Relaxed structures: Ag(111) on YTaO4(−111) (M′-fergusonite structure)

The metal film is strained to fit the substrate, and the learned potential PET-MAD placed it. DFT then relaxed the substrate's upper half and the film's two nearest planes, with the rest of the film rigid.

The interface (52 Ag, 48 O, 12 Ta and 12 Y atoms), relaxed in r2SCAN+rVV10:
124
Lattice="3.3222 6.6696 0 -10.5322 6.6696 0 0 0 29.1368" pbc="T T F"
O -8.37 6.025 5.5
O -1.443 6.025 5.5
O -2.446 2.156 5.817
O -6.051 8.826 5.817
O -4.547 6.428 5.918
O 2.38 6.428 5.918
O 0.356 2.596 6.27
O -3.249 9.265 6.27
O -4.202 4.014 6.606
Ta -2.784 5.379 6.612
Y -8.076 8.42 6.638
Y -1.149 8.42 6.638
O -7.807 10.684 6.606
Ta -6.389 12.049 6.612
Y -6.313 4.918 6.705
Y 0.615 4.918 6.705
Ta -1.087 1.455 6.784
Ta -4.692 8.125 6.784
O -1.473 4.443 7.593
O -5.078 11.113 7.593
O -9.751 6.965 7.666
O -6.441 7.014 7.735
O -2.823 6.965 7.666
O 0.487 7.014 7.735
O -1.162 1.886 8.756
O -4.767 8.555 8.756
O -5.988 4.472 8.924
O 0.94 4.472 8.924
O -8.108 8.762 8.893
O -1.18 8.762 8.893
O -3.275 4.917 9.601
O -6.88 11.587 9.601
Ta -6.45 7.528 9.661
Ta 0.477 7.528 9.661
Y -1.184 4.022 9.783
Y -4.789 10.692 9.783
Y -9.914 7.224 9.878
Y -2.987 7.224 9.878
Ta -4.65 3.719 10.027
Ta -8.253 10.387 10.022
O -7.813 6.329 10.1
O -0.882 6.328 10.121
O -5.106 6.78 10.737
O 1.823 6.783 10.739
O -2.999 2.49 10.78
O -6.6 9.162 10.776
O 0.59 2.681 10.898
O -3.012 9.355 10.897
O -8.292 10.894 11.942
O -4.683 4.231 11.954
O -1.315 4.29 12.002
O -4.923 10.973 12.002
O -9.63 6.799 12.106
O -2.716 6.794 12.094
Ta 0.502 3.127 12.854
Ta -3.103 9.79 12.857
Ta -1.384 5.882 13.044
Y -4.811 6.336 13.003
Y 2.131 6.326 13.003
O -6.92 7.212 13.006
O 0.022 7.228 13.025
Y -3.028 2.823 13.075
Ta -8.324 5.868 13.078
Y -6.641 9.494 13.067
O -0.928 1.978 13.342
O -4.543 8.643 13.326
O -6.58 4.79 13.793
O 0.371 4.811 13.773
O -1.763 9.052 13.845
O -8.691 9.075 13.865
O -2.741 5.147 14.136
O -6.423 11.774 14.1
Ag 0.827 5.169 16.429
Ag 0.002 7.737 16.43
Ag -2.963 8.251 16.448
Ag -8.835 9.266 16.403
Ag -0.422 0.554 16.473
Ag -1.281 3.097 16.487
Ag -4.197 3.625 16.5
Ag -2.102 5.69 16.481
Ag -5.047 6.211 16.511
Ag -7.93 6.738 16.481
Ag -5.862 8.768 16.463
Ag -3.789 10.833 16.465
Ag -6.739 11.337 16.46
Ag -1.782 1.505 18.84
Ag 0.321 3.556 18.785
Ag -2.628 4.076 18.83
Ag -5.57 4.586 18.827
Ag 2.395 5.607 18.805
Ag -0.543 6.116 18.802
Ag -3.474 6.646 18.827
Ag -9.367 7.667 18.8
Ag -1.395 8.681 18.812
Ag -4.326 9.214 18.817
Ag -7.283 9.719 18.783
Ag -5.193 11.773 18.814
Ag -6.422 7.159 18.858
Ag -0.214 1.953 21.156
Ag -3.156 2.466 21.156
Ag 1.874 4.005 21.156
Ag -1.068 4.518 21.156
Ag -4.01 5.031 21.156
Ag -6.951 5.544 21.156
Ag 1.02 6.57 21.156
Ag -1.922 7.083 21.156
Ag -4.863 7.596 21.156
Ag -7.805 8.109 21.156
Ag -2.775 9.648 21.156
Ag -5.717 10.161 21.156
Ag -6.571 12.727 21.156
Ag -0.626 0.413 23.509
Ag -1.479 2.979 23.509
Ag -4.421 3.492 23.509
Ag 0.609 5.031 23.509
Ag -2.333 5.544 23.509
Ag -5.275 6.057 23.509
Ag -8.216 6.57 23.509
Ag -0.245 7.596 23.509
Ag -3.187 8.109 23.509
Ag -6.128 8.622 23.509
Ag -9.07 9.135 23.509
Ag -4.041 10.674 23.509
Ag -6.982 11.188 23.509

The substrate's slab alone (48 O, 12 Ta and 12 Y atoms), relaxed in r2SCAN+rVV10:
72
Lattice="3.3222 6.6696 0 -10.5322 6.6696 0 0 0 29.1368" pbc="T T F"
O -8.37 6.025 5.5
O -1.443 6.025 5.5
O -2.446 2.156 5.817
O -6.051 8.826 5.817
O -4.547 6.428 5.918
O 2.38 6.428 5.918
O 0.356 2.596 6.27
O -3.249 9.265 6.27
O -4.202 4.014 6.606
Ta -2.784 5.379 6.612
Y -8.076 8.42 6.638
Y -1.149 8.42 6.638
O -7.807 10.684 6.606
Ta -6.389 12.049 6.612
Y -6.313 4.918 6.705
Y 0.615 4.918 6.705
Ta -1.087 1.455 6.784
Ta -4.692 8.125 6.784
O -1.473 4.443 7.593
O -5.078 11.113 7.593
O -9.751 6.965 7.666
O -6.441 7.014 7.735
O -2.823 6.965 7.666
O 0.487 7.014 7.735
O -1.162 1.886 8.756
O -4.767 8.555 8.756
O -5.988 4.472 8.924
O 0.94 4.472 8.924
O -8.108 8.762 8.893
O -1.18 8.762 8.893
O -3.275 4.917 9.601
O -6.88 11.587 9.601
Ta -6.45 7.528 9.661
Ta 0.477 7.528 9.661
Y -1.184 4.022 9.783
Y -4.789 10.692 9.783
Y -9.914 7.224 9.878
Y -2.987 7.224 9.878
Ta -4.652 3.72 10.025
Ta -8.257 10.39 10.025
O -7.803 6.323 10.116
O -0.876 6.323 10.116
O -5.104 6.784 10.74
O 1.823 6.784 10.74
O -2.999 2.483 10.773
O -6.604 9.153 10.773
O 0.595 2.693 10.913
O -3.01 9.363 10.913
O -4.657 4.237 11.939
O -8.262 10.907 11.939
O -1.355 4.272 12
O -4.96 10.942 12
O -9.634 6.809 12.072
O -2.707 6.809 12.072
Ta 0.514 3.12 12.888
Ta -3.091 9.79 12.888
Y -3.024 2.825 13.032
Ta -8.318 5.868 13.042
Ta -1.391 5.868 13.042
Y -4.789 6.333 12.963
Y 2.139 6.333 12.963
Y -6.629 9.495 13.032
O -6.899 7.233 13.063
O 0.028 7.233 13.063
O -0.926 1.981 13.408
O -4.531 8.65 13.408
O -6.556 4.819 13.746
O 0.371 4.819 13.746
O -8.656 9.093 13.852
O -1.729 9.093 13.852
O -2.726 5.227 14.163
O -6.331 11.896 14.163

The strained film alone (52 Ag atoms), relaxed in r2SCAN+rVV10:
52
Lattice="3.3222 6.6696 0 -10.5322 6.6696 0 0 0 29.1368" pbc="T T F"
Ag -0.277 0.658 16.389
Ag -1.131 3.223 16.389
Ag -4.073 3.736 16.389
Ag 0.957 5.276 16.389
Ag -1.985 5.789 16.389
Ag -4.926 6.302 16.389
Ag -7.868 6.815 16.389
Ag 0.103 7.841 16.389
Ag -2.838 8.354 16.389
Ag -5.78 8.867 16.389
Ag -8.722 9.38 16.389
Ag -3.692 10.919 16.389
Ag -6.634 11.432 16.389
Ag -1.658 1.604 18.742
Ag 0.43 3.656 18.742
Ag -2.512 4.169 18.742
Ag -5.453 4.682 18.742
Ag 2.518 5.708 18.742
Ag -0.424 6.221 18.742
Ag -3.365 6.734 18.742
Ag -6.307 7.247 18.742
Ag -9.249 7.76 18.742
Ag -1.278 8.786 18.742
Ag -4.219 9.299 18.742
Ag -7.161 9.812 18.742
Ag -5.073 11.864 18.742
Ag -0.102 2.055 21.069
Ag -3.043 2.568 21.069
Ag 1.986 4.107 21.069
Ag -0.955 4.62 21.069
Ag -3.897 5.133 21.069
Ag -6.839 5.647 21.069
Ag 1.133 6.673 21.069
Ag -1.809 7.186 21.069
Ag -4.751 7.699 21.069
Ag -7.692 8.212 21.069
Ag -2.663 9.751 21.069
Ag -5.604 10.264 21.069
Ag -6.458 12.829 21.069
Ag -0.513 0.516 23.422
Ag -1.367 3.081 23.422
Ag -4.308 3.594 23.422
Ag 0.721 5.134 23.422
Ag -2.221 5.647 23.422
Ag -5.162 6.16 23.422
Ag -8.104 6.673 23.422
Ag -0.133 7.699 23.422
Ag -3.074 8.212 23.422
Ag -6.016 8.725 23.422
Ag -8.957 9.238 23.422
Ag -3.928 10.777 23.422
Ag -6.87 11.29 23.422
